Relaxed structures from a DFT study of a Si dangling bond (backed by two C and one N) near the interface of nitrided SiO2 on 4H-SiC(11-20)

They can include metastable forms and reference structures, such as a clean host or a free molecule. Learned potentials proposed many of the starting structures, and made any amorphous part.

A reaction's end (C68H6N13O60Si107, net moment 1 μB), relaxed in r2SCAN:
254
Lattice="10.6618 0 0 0 10.0772 0 0.2082 1.0451 27.3764" pbc="T T T"
Si 2.646 0.176 0.605
C 2.736 2.138 0.575
Si 0.961 2.888 0.645
Si 8.027 0.407 0.735
Si 9.962 5.392 0.689
Si 6.209 7.822 0.716
C 6.314 9.696 0.708
Si 6.281 2.862 0.79
Si 4.601 5.296 0.789
Si 0.945 7.849 0.777
N 7.866 2.158 0.915
N 6.225 4.614 0.906
N 0.888 4.651 0.86
N 4.635 7.047 0.916
N 10.02 7.143 0.905
N 1.016 9.613 0.857
C 0.053 2.136 2.14
C 8.946 4.676 2.132
C 3.63 9.668 2.135
Si 0.087 0.247 2.177
Si 5.387 0.272 2.206
Si 3.595 2.753 2.212
Si 8.924 2.785 2.183
C 3.595 4.651 2.229
Si 1.832 5.282 2.21
Si 7.177 5.293 2.206
C 1.886 7.163 2.226
C 7.216 7.18 2.159
Si 3.657 7.762 2.216
Si 8.991 7.807 2.187
C 8.974 9.709 2.165
C 5.36 2.155 2.253
Si 2.731 0.228 3.718
Si 8.081 0.258 3.742
C 2.706 2.128 3.736
Si 0.93 2.762 3.729
Si 9.834 5.293 3.733
Si 6.31 7.809 3.739
C 0.95 9.697 3.747
C 6.298 9.701 3.736
C 8.076 2.16 3.757
Si 6.283 2.777 3.771
C 0.947 4.654 3.755
C 6.297 4.671 3.767
Si 4.506 5.284 3.77
C 4.529 7.185 3.774
C 9.842 7.194 3.756
Si 0.969 7.804 3.76
Si 5.406 0.25 5.28
Si 0.072 0.25 5.289
C 0.062 2.144 5.282
C 5.393 2.145 5.297
Si 3.612 2.761 5.283
Si 8.951 2.772 5.295
C 3.616 4.651 5.298
C 8.951 4.662 5.28
Si 1.839 5.284 5.291
Si 7.176 5.294 5.297
C 1.853 7.181 5.294
C 7.187 7.188 5.283
Si 3.632 7.807 5.297
Si 8.961 7.811 5.291
C 3.626 9.696 5.272
C 8.957 9.7 5.285
C 2.729 2.144 6.828
C 8.06 2.149 6.835
Si 0.952 2.768 6.823
Si 6.282 2.772 6.831
C 0.954 4.657 6.829
C 6.286 4.662 6.834
Si 4.509 5.288 6.832
Si 9.843 5.292 6.822
C 4.516 7.185 6.835
C 9.848 7.186 6.827
Si 0.963 7.808 6.827
Si 6.292 7.811 6.82
C 0.959 9.697 6.833
C 6.289 9.699 6.821
Si 2.735 10.328 6.822
Si 8.067 10.332 6.825
C 0.065 2.145 8.364
C 5.393 2.149 8.364
Si 3.617 2.771 8.372
Si 8.95 2.771 8.372
C 3.619 4.66 8.368
C 8.952 4.659 8.362
Si 1.843 5.29 8.364
Si 7.177 5.294 8.366
C 1.852 7.185 8.358
C 7.184 7.188 8.354
Si 3.628 7.811 8.37
Si 8.96 7.81 8.36
C 3.623 9.7 8.366
C 8.957 9.699 8.364
Si 0.071 10.329 8.376
Si 5.4 10.332 8.358
C 2.726 2.147 9.919
C 8.056 2.149 9.915
Si 0.946 2.766 9.907
Si 6.279 2.776 9.899
C 0.953 4.656 9.9
C 6.287 4.664 9.903
Si 4.513 5.293 9.902
Si 9.838 5.288 9.901
C 4.524 7.19 9.909
C 9.853 7.184 9.892
Si 0.969 7.808 9.894
Si 6.3 7.813 9.891
C 0.961 9.697 9.927
C 6.291 9.702 9.891
Si 2.737 10.328 9.916
Si 8.069 10.332 9.904
C 10.719 2.142 11.443
C 5.397 2.16 11.433
C 3.635 4.668 11.44
C 8.939 4.655 11.447
Si 1.849 5.281 11.43
Si 7.166 5.299 11.441
C 1.864 7.189 11.415
C 7.191 7.197 11.421
Si 8.978 7.816 11.425
C 8.953 9.707 11.445
Si 5.413 10.336 11.425
Si 3.607 2.776 11.463
Si 8.936 2.76 11.464
Si 3.645 7.811 11.453
C 3.626 9.707 11.464
Si 10.732 10.323 11.479
Si 9.866 5.309 12.949
C 8.037 2.141 13.047
C 2.681 2.153 13.045
Si 0.905 2.735 13.012
Si 6.265 2.782 12.991
C 0.948 4.639 12.974
C 6.282 4.672 13.023
Si 4.496 5.299 13.002
C 4.567 7.182 13.021
C 9.903 7.193 12.953
Si 1.007 7.807 12.969
Si 6.333 7.811 12.981
C 6.308 9.708 12.972
Si 2.717 10.344 13.014
Si 8.088 10.313 13.015
C 0.961 9.694 13.08
N 2.018 7.114 14.231
N 10.584 2.031 14.326
N 5.237 2.147 14.272
N 3.504 4.633 14.315
N 7.341 7.157 14.278
Si 1.895 5.381 14.409
Si 8.954 7.837 14.436
N 9.022 9.597 14.354
Si 5.349 10.457 14.389
Si 9.011 2.811 14.521
Si 3.651 2.881 14.478
C 9.029 4.705 14.529
Si 7.264 5.399 14.462
Si 3.593 7.817 14.484
C 3.657 9.684 14.496
Si 10.612 10.35 14.575
H 3.143 10.038 15.399
O 6.319 10.129 15.638
O 0.937 5.17 15.733
O 9.666 7.136 15.748
O 6.488 4.958 15.811
Si 10 5.526 15.908
O 4.15 7.251 15.904
H 7.436 1.812 15.954
N 8.295 2.337 15.999
O 3.137 2.524 16.003
O 0.503 9.887 16.063
H 8.243 3.017 16.745
H 9.134 1.018 17.04
O 4.163 4.666 17.111
Si 5.745 5.02 17.222
Si 6.296 9.919 17.219
Si 3.311 3.331 17.417
O 9.527 5.064 17.392
Si 4.569 7.508 17.441
O 5.001 9.055 17.599
O 7.634 9.18 17.655
Si 0.502 9.954 17.707
O 5.812 6.525 17.797
O 6.301 1.294 17.883
O 1.885 3.629 18.085
O 0.544 1.413 18.167
O 6.415 3.912 18.191
O 1.897 9.316 18.258
O 4.171 2.523 18.541
O 3.377 7.235 18.492
O 10.03 9.137 18.557
Si 5.776 2.529 18.75
Si 0.962 2.685 19.029
Si 9.854 5.012 18.979
Si 8.484 9.266 19.023
O 0.424 6.011 19.328
Si 2.705 8.437 19.346
O 10.281 3.509 19.398
O 8.594 5.484 19.892
O 7.895 8.033 19.886
O 8.228 10.601 19.921
O 3.911 9.254 20.054
O 1.814 2.26 20.326
O 6.276 2.35 20.259
O 1.777 7.856 20.541
Si 0.657 6.729 20.767
Si 8.429 6.834 20.802
Si 7.177 1.195 20.963
O 9.903 7.334 21.277
O 6.118 10.123 21.425
Si 4.536 9.742 21.457
O 3.731 1.013 21.807
Si 2.361 1.849 21.769
O 1.04 5.638 21.908
O 8.028 1.928 22.135
O 7.46 6.575 22.058
O 1.181 0.991 22.488
O 4.299 8.565 22.541
O 9.661 4.082 22.637
O 2.703 3.151 22.671
Si 8.309 3.244 23.049
O 6.982 4.182 22.975
Si 10.829 5.106 23.171
Si 6.829 5.762 23.322
O 5.299 6.29 23.578
Si 4.945 7.872 23.847
O 10.171 6.323 23.978
O 6.401 8.521 24.054
Si 1.04 10.833 24.082
Si 2.327 3.374 24.225
O 1.179 4.491 24.261
O 1.932 9.574 24.52
O 10.153 10.701 24.454
O 8.595 2.767 24.577
O 7.684 5.957 24.695
O 1.675 2.034 24.852
O 8.891 8.235 25.042
O 7.576 10.507 25.022
O 3.606 3.759 25.112
Si 9.097 6.635 25.123
O 4.025 8.22 25.147
Si 8.91 1.316 25.204
Si 7.44 8.918 25.198
Si 2.866 9.171 25.776
Si 4.056 4.004 26.638
O 9.546 6.118 26.591
O 6.916 8.395 26.629
O 3.406 10.491 26.622
O 9.183 1.313 26.791
O 5.609 3.483 26.84
H 0.426 3.62 26.787
O 1.897 8.373 26.8
O 4.125 5.632 26.857
H 5.984 11.089 27.193

A reaction's end (C68H6N13O60Si107, net moment 1 μB), relaxed in HSE06:
254
Lattice="10.6618 0 0 0 10.0772 0 0.2082 1.0451 27.3764" pbc="T T T"
Si 2.636 0.169 0.618
C 2.726 2.13 0.579
Si 8.015 0.403 0.747
Si 0.953 2.882 0.656
Si 9.956 5.387 0.698
Si 6.202 7.814 0.731
C 6.306 9.688 0.719
Si 6.266 2.851 0.802
Si 4.594 5.281 0.797
Si 0.941 7.842 0.791
N 7.851 2.149 0.928
N 0.878 4.643 0.867
N 6.215 4.602 0.914
N 4.633 7.033 0.924
N 10.018 7.135 0.917
N 1.009 9.604 0.869
C 0.043 2.127 2.144
C 8.938 4.666 2.133
C 3.624 9.656 2.139
Si 0.08 0.238 2.187
Si 5.38 0.261 2.216
Si 3.585 2.743 2.216
Si 8.914 2.776 2.19
C 3.585 4.639 2.232
Si 1.822 5.271 2.216
Si 7.168 5.282 2.212
C 1.883 7.151 2.231
C 7.213 7.169 2.164
Si 3.654 7.749 2.222
Si 8.987 7.797 2.195
C 8.968 9.699 2.168
C 5.348 2.143 2.259
Si 2.724 0.217 3.72
Si 8.074 0.248 3.744
C 2.696 2.116 3.735
Si 0.922 2.751 3.731
Si 9.827 5.282 3.733
Si 6.306 7.797 3.742
C 0.944 9.685 3.749
C 6.292 9.689 3.738
C 8.068 2.15 3.759
Si 6.276 2.766 3.773
C 0.939 4.644 3.755
C 6.29 4.659 3.767
Si 4.501 5.273 3.771
C 4.526 7.173 3.774
C 9.838 7.183 3.757
Si 0.964 7.793 3.762
Si 0.066 0.24 5.289
Si 5.4 0.239 5.279
C 0.054 2.132 5.279
C 5.386 2.134 5.294
Si 3.605 2.75 5.281
Si 8.944 2.761 5.296
C 3.61 4.64 5.294
C 8.945 4.651 5.275
Si 1.834 5.272 5.29
Si 7.172 5.283 5.296
C 1.851 7.17 5.29
C 7.184 7.177 5.28
Si 3.628 7.796 5.296
Si 8.957 7.8 5.291
C 3.621 9.685 5.268
C 8.952 9.689 5.282
C 2.723 2.133 6.821
C 8.054 2.138 6.83
Si 0.946 2.757 6.817
Si 6.278 2.761 6.827
C 0.949 4.645 6.822
C 6.282 4.651 6.828
Si 4.505 5.277 6.827
Si 9.838 5.279 6.817
C 4.514 7.173 6.828
C 9.846 7.174 6.82
Si 0.959 7.796 6.82
Si 6.289 7.799 6.815
C 0.955 9.685 6.826
C 6.286 9.687 6.815
Si 2.729 10.317 6.816
Si 8.062 10.322 6.821
C 1.852 7.17 8.344
C 7.182 7.176 8.344
Si 5.397 10.323 8.349
C 5.39 2.138 8.355
C 10.721 2.133 8.351
Si 3.615 2.759 8.363
Si 8.945 2.758 8.371
C 3.614 4.648 8.357
C 8.948 4.647 8.351
Si 1.839 5.277 8.354
Si 7.176 5.282 8.359
Si 3.625 7.798 8.36
Si 8.957 7.8 8.352
C 3.62 9.689 8.354
C 8.953 9.689 8.356
Si 0.067 10.318 8.367
C 2.722 2.135 9.903
C 8.059 2.143 9.913
Si 0.943 2.751 9.892
Si 6.284 2.764 9.888
C 0.947 4.643 9.888
C 6.28 4.653 9.89
Si 4.51 5.28 9.887
Si 9.83 5.278 9.888
C 4.523 7.178 9.894
C 9.853 7.172 9.877
Si 0.968 7.794 9.875
Si 6.298 7.804 9.877
C 0.96 9.679 9.909
C 6.291 9.692 9.877
Si 2.732 10.317 9.899
Si 8.068 10.329 9.894
C 10.722 2.111 11.411
C 5.389 2.151 11.415
Si 3.597 2.766 11.445
C 3.63 4.657 11.42
C 8.925 4.655 11.422
Si 1.849 5.273 11.413
Si 7.162 5.291 11.421
C 1.865 7.176 11.391
C 7.188 7.187 11.406
Si 3.641 7.801 11.431
Si 8.978 7.795 11.412
C 3.624 9.698 11.444
C 8.954 9.687 11.43
Si 5.409 10.328 11.405
Si 8.957 2.768 11.484
Si 10.732 10.306 11.457
Si 9.857 5.246 12.938
C 9.9 7.165 12.936
Si 1.003 7.78 12.94
C 6.304 9.691 12.95
C 2.664 2.15 13.018
C 8.003 2.107 13.023
Si 0.861 2.744 12.978
Si 6.254 2.773 12.963
C 0.959 4.645 12.954
C 6.275 4.666 13.007
Si 4.487 5.289 12.977
C 4.563 7.172 12.997
Si 6.326 7.799 12.956
Si 2.715 10.345 12.983
Si 8.083 10.295 12.984
C 0.968 9.663 13.056
N 2.021 7.115 14.212
N 10.642 1.961 14.336
N 5.229 2.15 14.251
Si 9.15 2.871 14.273
N 3.5 4.628 14.298
N 7.327 7.151 14.264
N 9.019 9.588 14.342
Si 3.637 2.876 14.441
Si 1.893 5.382 14.376
Si 3.59 7.823 14.446
Si 8.949 7.816 14.402
Si 5.35 10.464 14.352
Si 7.244 5.399 14.45
C 3.66 9.689 14.465
Si 10.634 10.299 14.541
C 8.991 4.722 14.555
H 3.146 10.046 15.366
O 6.331 10.155 15.607
O 0.925 5.181 15.701
O 9.659 7.15 15.733
O 6.46 4.925 15.801
H 8.288 1.236 15.883
Si 9.993 5.545 15.887
O 4.158 7.3 15.881
N 8.493 2.234 15.96
O 3.146 2.522 15.981
O 0.432 9.875 16.092
H 7.64 2.699 16.261
H 9.188 2.358 16.694
O 4.122 4.679 17.116
Si 5.702 5.041 17.202
Si 6.308 9.988 17.186
Si 3.295 3.322 17.392
O 9.554 5.078 17.384
Si 4.571 7.558 17.409
O 5.06 9.085 17.607
O 7.708 9.352 17.617
Si 0.508 9.964 17.718
O 6.31 1.38 17.816
O 5.782 6.545 17.77
O 0.338 1.447 18.109
O 1.856 3.561 18.055
O 6.378 3.957 18.193
O 1.917 9.452 18.319
O 3.35 7.318 18.435
O 4.158 2.531 18.528
O 10.029 9.165 18.562
Si 5.758 2.567 18.735
Si 0.904 2.664 19.005
Si 9.861 5.045 18.967
Si 8.486 9.3 19.027
O 0.431 6.034 19.329
O 10.269 3.541 19.398
Si 2.718 8.488 19.351
O 7.867 8.047 19.825
O 8.597 5.52 19.869
O 8.226 10.62 19.94
O 3.949 9.249 20.062
O 6.268 2.36 20.233
O 1.744 2.179 20.287
O 1.77 7.893 20.518
Si 0.645 6.773 20.757
Si 8.415 6.868 20.77
Si 7.172 1.231 20.969
O 9.884 7.39 21.232
O 6.115 10.17 21.447
Si 4.539 9.77 21.468
Si 2.318 1.836 21.747
O 3.702 1.028 21.774
O 1.016 5.698 21.909
O 7.452 6.612 22.026
O 8.026 1.983 22.119
O 1.161 0.97 22.483
O 2.656 3.15 22.632
O 4.299 8.604 22.553
O 9.664 4.118 22.663
O 6.987 4.227 22.959
Si 8.306 3.284 23.054
Si 10.832 5.148 23.181
Si 6.832 5.806 23.303
O 5.299 6.323 23.559
Si 4.935 7.897 23.855
O 10.182 6.36 23.994
O 6.39 8.536 24.071
Si 1.017 10.844 24.082
Si 2.324 3.386 24.201
O 1.205 4.531 24.241
O 1.9 9.59 24.537
O 10.13 10.732 24.45
O 8.566 2.781 24.573
O 7.692 5.995 24.668
O 1.653 2.057 24.82
O 7.559 10.521 25.024
O 3.6 3.747 25.104
Si 9.098 6.664 25.132
O 3.999 8.235 25.14
O 8.883 8.261 25.056
Si 8.886 1.335 25.208
Si 7.429 8.935 25.213
Si 2.842 9.18 25.785
Si 4.047 3.993 26.638
O 9.538 6.133 26.593
O 6.908 8.405 26.637
O 3.386 10.495 26.626
O 9.159 1.326 26.79
O 5.597 3.474 26.847
H 0.424 3.618 26.794
O 1.885 8.375 26.806
O 4.12 5.618 26.863
H 5.975 11.08 27.206

A reaction's end (C68H6N13O60Si107, net moment 1 μB), relaxed in HSE06:
254
Lattice="10.6618 0 0 0 10.0772 0 0.2082 1.0451 27.3764" pbc="T T T"
Si 2.637 0.171 0.613
C 2.728 2.132 0.58
Si 8.017 0.404 0.74
Si 0.955 2.883 0.653
Si 9.956 5.388 0.692
Si 6.204 7.816 0.726
C 6.307 9.689 0.716
Si 6.268 2.853 0.799
Si 4.597 5.284 0.797
Si 0.942 7.844 0.784
N 7.852 2.15 0.926
N 0.879 4.644 0.865
N 6.216 4.603 0.914
N 4.635 7.034 0.925
N 10.02 7.136 0.915
N 1.011 9.606 0.867
C 0.044 2.128 2.142
C 8.94 4.667 2.131
C 3.625 9.658 2.136
Si 0.081 0.239 2.182
Si 5.381 0.263 2.211
Si 3.586 2.743 2.213
Si 8.915 2.776 2.186
C 3.587 4.64 2.232
Si 1.823 5.273 2.212
Si 7.171 5.283 2.209
C 1.884 7.153 2.227
C 7.214 7.17 2.162
Si 3.655 7.751 2.219
Si 8.988 7.798 2.191
C 8.969 9.7 2.164
C 5.349 2.144 2.258
Si 2.725 0.217 3.716
Si 8.075 0.248 3.739
C 2.697 2.116 3.734
Si 0.923 2.751 3.727
Si 9.829 5.283 3.729
Si 6.307 7.797 3.738
C 0.945 9.686 3.746
C 6.293 9.69 3.735
C 8.068 2.15 3.756
Si 6.277 2.766 3.77
C 0.941 4.644 3.753
C 6.291 4.66 3.766
Si 4.502 5.274 3.768
C 4.527 7.174 3.773
C 9.84 7.183 3.755
Si 0.965 7.793 3.758
Si 0.067 0.239 5.285
Si 5.401 0.239 5.275
C 0.055 2.132 5.276
C 5.387 2.133 5.291
Si 3.606 2.75 5.277
Si 8.945 2.761 5.29
C 3.611 4.64 5.292
C 8.946 4.651 5.274
Si 1.835 5.273 5.285
Si 7.173 5.283 5.293
C 1.852 7.17 5.287
C 7.185 7.177 5.277
Si 3.629 7.796 5.293
Si 8.958 7.8 5.287
C 3.622 9.685 5.266
C 8.953 9.688 5.278
C 2.723 2.132 6.818
C 8.054 2.136 6.825
Si 0.948 2.756 6.812
Si 6.278 2.76 6.822
C 0.95 4.644 6.819
C 6.282 4.649 6.825
Si 4.506 5.276 6.823
Si 9.84 5.28 6.813
C 4.515 7.172 6.826
C 9.847 7.174 6.818
Si 0.96 7.796 6.817
Si 6.29 7.798 6.811
C 0.956 9.685 6.824
C 6.286 9.687 6.811
Si 2.73 10.316 6.812
Si 8.062 10.32 6.816
C 10.722 2.132 8.347
C 8.948 4.646 8.35
C 1.852 7.171 8.344
C 7.183 7.174 8.341
Si 8.957 7.797 8.348
Si 5.397 10.32 8.345
C 5.389 2.136 8.35
Si 3.614 2.758 8.358
Si 8.946 2.757 8.359
C 3.616 4.647 8.355
Si 1.841 5.277 8.35
Si 7.175 5.281 8.354
Si 3.626 7.798 8.358
C 3.62 9.687 8.352
C 8.954 9.686 8.352
Si 0.068 10.316 8.364
C 2.723 2.133 9.901
C 8.052 2.135 9.896
Si 0.944 2.752 9.885
Si 6.277 2.762 9.881
C 0.949 4.641 9.882
C 6.284 4.651 9.888
Si 4.51 5.28 9.885
Si 9.835 5.274 9.887
C 4.523 7.176 9.894
C 9.852 7.169 9.876
Si 0.968 7.793 9.876
Si 6.298 7.8 9.874
C 0.959 9.682 9.911
C 6.29 9.688 9.873
Si 2.735 10.315 9.897
Si 8.066 10.319 9.888
C 5.395 2.147 11.411
C 10.715 2.126 11.412
Si 8.932 2.744 11.444
Si 3.606 2.762 11.441
C 8.934 4.64 11.429
C 3.631 4.655 11.418
Si 1.845 5.266 11.409
Si 7.162 5.284 11.425
C 1.864 7.172 11.393
C 7.19 7.181 11.4
Si 3.644 7.796 11.435
Si 8.976 7.799 11.407
C 3.626 9.693 11.44
C 8.953 9.691 11.427
Si 5.412 10.324 11.404
Si 10.729 10.308 11.46
C 0.939 4.621 12.948
Si 9.855 5.286 12.935
C 9.902 7.172 12.931
Si 1.008 7.786 12.944
C 6.311 9.694 12.945
C 2.678 2.139 13.015
C 8.042 2.131 13.021
Si 0.903 2.716 12.974
Si 6.269 2.765 12.967
C 6.277 4.658 13.004
Si 4.492 5.285 12.978
C 4.568 7.169 13.002
Si 6.334 7.798 12.957
Si 2.716 10.332 12.981
Si 8.089 10.305 12.993
C 0.963 9.673 13.058
N 5.231 2.133 14.236
N 2.022 7.098 14.202
N 7.342 7.14 14.25
N 10.588 1.999 14.268
N 3.497 4.618 14.284
N 9.026 9.583 14.333
Si 3.651 2.867 14.445
Si 1.889 5.366 14.377
Si 7.258 5.385 14.443
Si 8.954 7.818 14.407
Si 5.348 10.45 14.356
Si 9.025 2.782 14.516
C 9.013 4.679 14.522
Si 3.589 7.814 14.458
C 3.652 9.679 14.458
Si 10.617 10.337 14.542
H 3.143 10.038 15.361
O 6.293 10.081 15.605
O 0.93 5.16 15.697
O 9.662 7.118 15.716
O 6.485 4.954 15.8
Si 9.996 5.509 15.892
O 4.135 7.297 15.899
N 8.472 2.29 16.03
O 3.155 2.515 15.976
O 0.441 9.938 16.079
H 8.325 1.314 16.215
H 7.847 2.866 16.565
O 4.139 4.677 17.074
Si 5.716 5.039 17.198
Si 6.291 9.971 17.186
Si 3.309 3.33 17.384
O 9.563 5.099 17.398
Si 4.564 7.544 17.431
O 5.047 9.068 17.63
O 7.694 9.346 17.616
Si 0.515 9.989 17.715
O 6.256 1.356 17.81
O 5.785 6.539 17.772
O 1.875 3.594 18.041
O 0.417 1.445 18.172
O 6.371 3.957 18.198
O 1.915 9.403 18.276
O 4.156 2.552 18.533
O 3.362 7.295 18.476
O 10.024 9.182 18.534
H 8.495 2.539 18.567
Si 5.76 2.558 18.732
Si 0.959 2.689 19.019
Si 9.885 5.056 18.976
Si 8.485 9.291 19.016
O 0.427 6.088 19.32
Si 2.711 8.488 19.352
O 10.358 3.588 19.457
O 7.877 8.02 19.798
O 8.617 5.503 19.89
O 8.223 10.581 19.967
O 3.922 9.282 20.065
O 6.257 2.337 20.234
O 1.825 2.216 20.292
O 1.764 7.92 20.536
Si 0.639 6.797 20.761
Si 8.419 6.862 20.768
Si 7.166 1.214 20.972
O 9.877 7.402 21.248
Si 4.534 9.766 21.474
O 6.112 10.153 21.458
O 3.718 1.024 21.828
Si 2.349 1.854 21.758
O 1.011 5.706 21.901
O 7.446 6.613 22.023
O 8.02 1.977 22.119
O 1.166 1.005 22.479
O 4.295 8.58 22.543
O 2.683 3.167 22.646
O 9.664 4.116 22.665
Si 8.305 3.28 23.047
O 6.986 4.225 22.957
Si 10.831 5.15 23.172
Si 6.832 5.803 23.298
O 5.299 6.315 23.565
Si 4.931 7.889 23.85
O 10.182 6.361 23.992
O 6.383 8.536 24.071
Si 1.019 10.861 24.074
Si 2.326 3.398 24.205
O 1.205 4.539 24.237
O 10.134 10.736 24.446
O 1.902 9.604 24.528
O 8.562 2.78 24.57
O 7.691 5.994 24.666
O 1.652 2.069 24.826
O 7.559 10.519 25.025
O 3.599 3.756 25.112
Si 9.097 6.663 25.126
O 3.995 8.236 25.135
O 8.881 8.26 25.055
Si 8.887 1.335 25.201
Si 7.427 8.932 25.208
Si 2.841 9.185 25.773
Si 4.048 3.997 26.64
O 9.537 6.134 26.591
O 6.908 8.405 26.635
O 3.387 10.496 26.624
O 9.161 1.327 26.785
O 5.597 3.476 26.848
H 0.425 3.62 26.792
O 1.883 8.381 26.799
O 4.121 5.622 26.866
H 5.977 11.08 27.202
